Relaxed structures from a DFT study of the aqueous cleavage of the Si-Cl bond of SiCl(OH)2-Cl by water; 3 further explicit waters

They can include metastable forms and fragments. Learned potentials proposed many of the starting structures.

The reactants' complex (2 Cl, 10 H, 6 O and 1 Si atoms, singlet), relaxed in B3LYP-D4 in a continuum of water:
19
pbc="F F F"
O -0.634 -1.85 -1.328
Si -1.999 -1.104 -0.914
O -2.106 -0.574 0.603
Cl -3.521 -2.463 -1.183
Cl -2.348 0.476 -2.219
O -0.415 1.255 1.438
O 0.884 1.979 -0.813
O 1.652 -0.683 -0.77
O 1.542 -0.643 1.927
H 0.259 -1.423 -1.144
H -1.495 0.152 0.938
H 0.003 1.661 0.631
H -0.746 1.986 1.982
H 0.313 2.167 -1.573
H 1.22 1.064 -0.961
H 1.746 -0.737 0.219
H 2.458 -1.067 -1.148
H 2.316 -0.275 2.38
H 0.87 0.078 1.936

The products' complex (2 Cl, 10 H, 6 O and 1 Si atoms, singlet), relaxed in B3LYP-D4 in a continuum of water:
19
pbc="F F F"
O -0.134 -0.545 -1.898
Si 1.216 -1.076 -1.147
O 0.818 -2.214 -0.083
Cl 2.475 -1.95 -2.532
Cl 0.137 -1.531 2.775
O 1.951 0.238 -0.506
O -2.506 -0.266 -0.467
O 0.407 2.269 0.604
O -1.381 0.739 1.587
H -0.069 0.089 -2.63
H 0.597 -1.985 0.866
H 2.819 0.155 -0.079
H 1.047 1.632 0.212
H -3.109 0.352 -0.909
H -1.747 -0.381 -1.082
H 0.905 2.764 1.273
H -0.663 1.389 1.224
H -0.885 -0.03 2.027
H -1.878 0.349 0.766

An intermediate (2 Cl, 10 H, 6 O and 1 Si atoms, singlet), relaxed in B3LYP-D4 in a continuum of water:
19
pbc="F F F"
O 1.736 1.25 -1.886
Si 1.929 0.778 -0.317
O 2.82 -0.491 0.245
Cl 3.795 2.176 -0.124
Cl 0.878 1.9 1.134
O 0.559 -0.368 -0.556
O -1.749 0.403 -1.378
O -0.39 -1.735 1.4
O -2.901 -0.665 0.905
H 2.337 1.953 -2.173
H 3.714 -0.26 0.539
H -0.312 -0.005 -0.95
H -3.196 -0.031 1.579
H -1.851 1.367 -1.406
H -2.273 0.105 -0.597
H -0.386 -2.695 1.264
H 0.276 -0.958 0.23
H -1.333 -1.458 1.309
H -3.653 -1.266 0.78
